Relaxed surfaces of TiMnSn4 (P6222)

Miller indices refer to the conventional cell with roughly a = 5.5 Å, c = 14.0 Å. A slab's termination, or an adsorbate's site, needn't be the most stable one. Unless it was free, the lattice is the bulk crystal's, which may come from another functional.

A (0001) slab with Sn6 beyond the crystal's formula (Mn10Sn46Ti10, net moment 29.8 μB), relaxed in r2SCAN:
66
Lattice="5.6762 0 0 0 9.8314 0 0 0 41.4966" pbc="T T F"
Sn 1.419 7.374 7.621
Sn 1.532 0.512 8.934
Sn 1.306 4.404 8.934
Sn 4.145 5.868 8.923
Sn 4.369 8.879 8.923
Sn 4.257 2.458 10.628
Sn 1.419 7.374 10.634
Ti 1.419 2.458 11.16
Mn 2.866 4.948 11.392
Mn 5.648 9.799 11.392
Ti 4.257 7.374 11.533
Sn 0.022 4.918 11.904
Sn 2.817 9.829 11.904
Sn 0.031 1.712 13.632
Sn 2.807 3.204 13.632
Sn 2.83 6.574 13.787
Sn 0.008 8.173 13.787
Sn 5.67 4.927 15.389
Sn 2.844 9.82 15.389
Ti 4.257 2.458 15.995
Mn 0.004 0.019 16.055
Mn 2.834 4.896 16.055
Ti 1.419 7.374 16.107
Sn 1.419 2.458 16.714
Sn 4.257 7.374 16.783
Sn 4.224 0.853 18.39
Sn 4.29 4.063 18.39
Sn 1.38 5.749 18.413
Sn 1.458 8.998 18.413
Sn 1.419 2.458 20.056
Sn 4.257 7.374 20.067
Mn 0 0.004 20.748
Ti 2.838 0.01 20.748
Ti 0 4.905 20.748
Mn 2.838 4.911 20.748
Sn 4.257 2.458 21.441
Sn 1.419 7.374 21.429
Sn 1.452 0.853 23.107
Sn 1.386 4.063 23.107
Sn 4.296 5.749 23.084
Sn 4.218 8.998 23.084
Sn 1.419 7.374 24.714
Sn 4.257 2.458 24.782
Mn 5.672 0.019 25.442
Mn 2.842 4.896 25.442
Ti 4.257 7.374 25.389
Ti 1.419 2.458 25.502
Sn 0.006 4.927 26.108
Sn 2.832 9.82 26.108
Sn 2.846 6.574 27.71
Sn 5.668 8.173 27.71
Sn 5.645 1.712 27.865
Sn 2.869 3.204 27.865
Sn 5.655 4.918 29.593
Sn 2.86 9.829 29.593
Ti 1.419 7.374 29.964
Mn 2.81 4.948 30.104
Mn 0.028 9.799 30.104
Ti 4.257 2.458 30.336
Sn 1.419 2.458 30.868
Sn 4.257 7.374 30.862
Sn 4.144 0.512 32.563
Sn 4.37 4.404 32.563
Sn 1.531 5.868 32.574
Sn 1.307 8.879 32.574
Sn 4.257 7.374 33.876
